Relaxed surfaces of Li3NiSb4O12 (P1)

Miller indices refer to the conventional cell with roughly a = 5.2 Å, b = 5.6 Å, c = 7.7 Å, alpha = 94.8°, beta = 90.0°, gamma = 90.1°. A slab's termination, or an adsorbate's site, needn't be the most stable one. Unless it was free, the lattice is the bulk crystal's, which may come from another functional.

A (31-1) slab (24 Li, 8 Ni, 96 O and 32 Sb atoms, net moment 1 μB), relaxed in r2SCAN with the first 60 atoms held:
160
Lattice="8.963 0 0 -0.0216 14.8229 0 0 0 27.4398" pbc="T T F"
O 6.074 1.229 11.342
O 1.611 3.742 11.346
Li 2.986 6.823 11.394
Ni 7.435 14.486 11.492
Sb 4.456 0.088 11.649
Sb -0.001 7.476 11.656
O 1.604 10.953 11.826
O 3.05 13.477 11.871
O 7.285 10.957 11.981
O 0.056 13.383 12.115
O 5.81 13.411 12.053
Li 1.511 1.662 12.231
Li 6.019 9.053 12.234
O 4.541 10.91 12.166
Sb 3.027 9.668 12.45
Sb 7.485 2.325 12.461
O 0.104 5.73 12.673
O 1.566 8.188 12.692
O 5.778 5.639 12.793
O 4.322 8.152 12.777
O 3.081 5.567 12.956
O 7.582 8.081 12.959
Li -0.006 11.162 13.007
Ni 4.465 4.002 13.106
Sb 1.464 4.426 13.262
Sb 5.97 11.815 13.27
O 7.597 0.468 13.44
O 0.079 2.992 13.485
O 4.314 0.472 13.595
O 2.839 2.926 13.667
O 6.048 2.898 13.728
O 1.571 0.425 13.78
Li 7.482 6.001 13.845
Li 3.027 13.391 13.848
Sb 4.493 6.663 14.075
Sb 0.035 14.007 14.063
O 6.074 10.068 14.287
O 7.537 12.527 14.305
O 2.786 9.978 14.406
O 1.33 12.49 14.391
Li 5.986 0.678 14.621
O 0.089 9.906 14.57
O 4.59 12.419 14.573
Ni 1.472 8.34 14.719
Sb 3 1.331 14.883
Sb 7.435 8.765 14.876
O 4.605 4.807 15.054
O 6.05 7.331 15.099
O 1.322 4.811 15.209
O 3.056 7.237 15.342
O 8.81 7.265 15.281
O 7.542 4.764 15.393
Li 0.056 2.907 15.462
Li 4.49 10.339 15.459
Sb 6.028 3.522 15.677
Sb 1.501 11.002 15.689
O 4.567 2.042 15.919
O 3.082 14.407 15.9
O 7.322 2.006 16.005
O 8.757 14.316 16.02
Li 6.247 10.77 7.312
O 7.274 12.457 7.26
O 4.967 14.22 7.258
O 0.207 6.88 7.453
Sb 2.988 11.388 7.618
Li 8.736 11.245 7.669
Sb 7.729 4.126 7.782
O 1.48 10.272 7.847
O 5.698 7.451 8.005
Li 7.627 7.97 7.99
O 4.421 10.064 8.012
O 3.081 7.304 8.227
O 7.545 9.876 8.261
Li 3.977 0.536 8.36
Ni 4.529 5.877 8.368
Sb 6.203 13.482 8.423
O 7.702 2.254 8.569
Sb 1.475 6.178 8.599
O 4.308 2.33 8.819
O 2.882 4.765 8.782
O 1.558 2.184 8.914
O 0.207 4.638 8.946
O 6.167 4.711 8.916
Sb 4.559 8.466 9.172
Sb 0.105 1.039 9.34
O 7.569 14.506 9.46
Li 5.959 2.294 9.6
O 2.798 11.86 9.607
O 6.051 11.928 9.643
O 1.323 14.34 9.583
Ni 1.459 10.142 9.848
O 0.073 11.685 9.825
O 4.727 14.263 9.829
Sb 3.042 3.067 9.988
Sb 7.367 10.488 10.045
O 4.617 6.605 10.279
O 5.916 9.18 10.393
O 1.347 6.641 10.473
O 3.09 9.035 10.489
O 8.826 9.067 10.524
O 7.564 6.499 10.622
Li 4.464 12.24 10.629
Li 0.022 4.715 10.789
Sb 6.019 5.321 10.835
Sb 1.488 12.805 10.795
O 4.556 3.938 11.104
O 3.118 1.458 11.219
O 7.317 3.809 11.231
O 8.777 1.327 11.251
O 1.663 1.935 16.089
Li 2.998 4.848 16.219
O 6.054 14.247 16.205
Ni 7.39 12.731 16.304
Sb 0 5.656 16.483
Sb 4.421 13.105 16.48
O 1.672 9.215 16.632
O 3.02 11.677 16.706
O 7.256 9.214 16.765
O 0.065 11.649 16.818
O 5.783 11.63 16.859
Li 5.902 7.314 17.033
O 4.579 9.016 16.98
Li 1.45 0.314 17.095
Sb 7.496 0.593 17.336
Sb 3.031 7.856 17.309
O 0.128 3.972 17.414
O 7.515 6.4 17.549
O 1.494 6.512 17.513
O 5.747 3.828 17.566
O 4.295 6.339 17.607
O 3.061 3.814 17.78
Ni 4.451 2.265 18.012
Sb 6.07 10.017 18.142
O 0.027 1.321 18.255
O 7.576 13.508 18.305
O 4.213 13.413 18.449
O 2.845 1.137 18.481
O 1.295 13.691 18.545
O 6.103 1.048 18.575
Sb 1.36 2.95 18.591
Sb 0.05 12.16 18.702
Li 3.217 11.333 18.76
Sb 4.293 4.918 19.027
O 7.592 10.894 19.104
Li 5.909 14.004 19.147
O 2.661 8.172 19.196
O 6.216 8.261 19.174
Li 6.468 2.93 19.285
Sb 7.487 6.752 19.434
Li 1.118 9.386 19.436
O 4.719 10.47 19.37
O 1.424 11.195 19.53
Ni 1.4 6.715 19.594
Sb 2.826 14.378 19.555
O 0.033 7.965 19.679
O 4.678 3.217 19.811
O 5.978 5.64 19.935
O -0.008 5.547 19.965
Li 4.394 8.704 19.986
O 2.813 5.58 20.051

A (-311) slab (24 Li, 8 Ni, 96 O and 32 Sb atoms, net moment 0.1 μB), relaxed in r2SCAN with the first 56 atoms held:
160
Lattice="9.7252 0 0 0.7414 13.7933 0 0 0 27.0623" pbc="T T F"
O 4.114 1.594 11.41
O 1.832 8.967 11.377
O 3.56 11.256 11.452
Sb 5.526 0.183 11.578
O 8.465 3.026 11.641
Sb 1.041 7.111 11.607
Li 8.32 1.064 11.931
O 0.492 5.224 11.935
O 7.897 12.848 11.887
Li 3.834 7.994 11.956
O 3.278 4.038 12.205
O 4.978 6.374 12.189
O 6.143 10.424 12.17
Sb 2.333 2.187 12.368
Sb 7.62 9.129 12.401
O 0.881 11.935 12.421
O 1.841 0.271 12.66
Ni 5.038 2.959 12.701
O 9.308 7.931 12.718
Li 0.796 9.953 12.736
O 7.605 5.549 13.008
O 5.322 12.922 12.975
O 6.309 1.418 13.051
Sb 9.016 4.138 13.177
O 2.23 6.982 13.24
Sb 4.531 11.066 13.205
O 0.92 3.01 13.485
Li 2.084 5.019 13.529
O 3.982 9.179 13.533
Li 7.324 11.95 13.554
O 8.891 0.587 13.769
O 6.768 7.993 13.803
O 8.468 10.33 13.787
O 3.63 2.097 14.019
Sb 5.823 6.143 13.967
Sb 1.385 13.084 13.999
Li 3.545 0.115 14.334
O 5.331 4.226 14.258
Ni 8.528 6.915 14.3
O 3.072 11.886 14.316
O 8.07 3.084 14.574
O 9.799 5.373 14.649
O 1.369 9.505 14.606
Sb 7.28 1.228 14.803
Sb 2.781 8.094 14.775
O 5.72 10.937 14.838
O 4.41 6.965 15.083
Li 5.575 8.974 15.128
O 7.472 13.135 15.131
Li 0.348 2.112 15.152
O 1.491 0.492 15.385
O 2.656 4.542 15.367
O 10.258 11.949 15.402
Sb 4.133 3.246 15.597
O 7.12 6.052 15.618
Sb 9.313 10.098 15.565
O 3.263 5.356 7.138
O 9.991 5.396 7.11
Li 4.014 9.839 7.413
O 5.803 12.179 7.362
O 4.974 8.172 7.5
Sb 7.706 11.147 7.576
Li 3.236 7.407 7.679
O 0.879 13.696 7.724
O 1.645 2.483 7.874
Li 6.052 1.466 7.988
Sb 1.868 4.369 7.972
Ni 4.9 4.637 8.05
O 9.323 10.114 8.026
Li 0.87 11.748 8.011
O 4.321 1.044 8.153
O 6.282 3.364 8.338
O 7.727 7.347 8.251
O 2.428 8.994 8.364
Sb 4.613 13.058 8.567
Sb 9.085 6.032 8.718
O 3.791 11.237 8.758
O 6.791 9.875 8.973
Sb 0.573 1.11 9.053
O 8.896 2.522 9.103
Sb 5.881 8.086 9.125
O 8.25 12.342 9.115
O 3.517 4.018 9.329
O 5.249 6.127 9.447
Ni 8.605 8.996 9.425
Li 3.389 2.012 9.467
O 0.906 4.993 9.48
O 2.285 0.056 9.568
O 7.949 5.03 9.886
O 9.805 7.426 9.9
Sb 2.778 9.953 9.934
O 1.312 11.415 9.907
Sb 7.233 3.152 10
O 5.613 12.784 10.22
O 6.64 1.306 10.339
O 4.53 8.944 10.333
Li 5.596 10.816 10.331
O 9.487 0.075 10.642
O 1.487 2.318 10.635
Li 0.238 3.701 10.56
O 2.733 6.537 10.685
Sb 9.28 12.071 10.713
Sb 4.113 5.188 10.822
O 7.116 7.96 10.835
O 8.791 10.151 11.106
Ni 2.268 12.786 11.092
O 5.787 4.013 11.156
Li 6.925 6.015 11.189
O 8.73 8.24 15.736
O 5.75 2.031 15.821
Li 7.076 4.119 15.877
Ni 2.299 10.855 15.929
O 1.83 7.017 16.09
O 4.807 13.411 16.138
O 3.564 9.316 16.205
O 8.463 1.162 16.399
Sb 1.079 5.186 16.397
Sb 6.258 12.07 16.388
O 0.424 3.361 16.563
O 7.919 10.96 16.587
Li 9.069 12.982 16.653
Li 3.799 6.08 16.811
O 3.242 2.131 16.926
O 4.986 4.5 16.861
O 5.977 8.306 16.854
Sb 2.305 0.269 17.203
Sb 7.596 7.265 17.218
O 0.836 9.988 17.165
O 9.313 6.065 17.312
O 2.42 12.188 17.453
Ni 4.928 1.065 17.64
O 7.501 3.566 17.599
O 5.448 10.953 17.758
O 7.001 13.353 17.779
Sb 9.033 2.388 17.964
O 2.295 4.973 17.982
Li 0.518 7.989 18.077
Sb 4.51 9.071 18.063
O 0.953 1.268 18.172
O 3.579 7.339 18.266
O 8.424 8.414 18.447
O 9.541 12.515 18.42
Li 1.987 3.058 18.491
Sb 5.881 4.136 18.586
O 6.975 5.961 18.577
O 3.485 0.065 18.68
Sb 1.298 11.099 18.804
Li 4.202 11.93 18.82
Li 7.145 9.639 18.913
O 3.15 10.156 18.934
O 5.27 2.408 18.987
Ni 9.288 5.471 19.164
O 8.069 1.345 19.291
O 9.764 3.649 19.251
Sb 8.123 13.36 19.445
Sb 2.705 6.133 19.608
O 0.857 6.786 19.567
O 5.633 8.775 19.551
O 4.833 5.161 19.796
Li 5.789 6.912 19.817
